Relaxed structures from a DFT study of the gas-phase ligand exchange HfCl4 + SiH3N(CH3)2 → Hf(N(CH3)2)Cl3 + SiH3Cl

They can include metastable forms and fragments. Learned potentials proposed many of the starting structures.

The reactants' complex (2 C, 4 Cl, 9 H, 1 Hf, 1 N and 1 Si atoms, singlet), relaxed in ωB97X-D3(BJ):
18
pbc="F F F"
Hf 0.985 1.251 -1.376
Cl 0.965 2.898 0.306
Cl -0.958 0.734 -2.621
Cl 2.729 -0.317 -1.276
Cl 1.929 2.614 -3.036
C -1.345 0.561 0.806
H -1.042 1.444 1.384
H -1.992 0.879 -0.022
H -1.915 -0.115 1.466
N -0.136 -0.124 0.272
C 0.781 -0.416 1.408
H 0.237 -0.925 2.22
H 1.604 -1.06 1.074
H 1.203 0.523 1.794
Si -0.658 -1.675 -0.484
H -2.039 -1.528 -0.981
H -0.637 -2.679 0.611
H 0.288 -2.064 -1.546
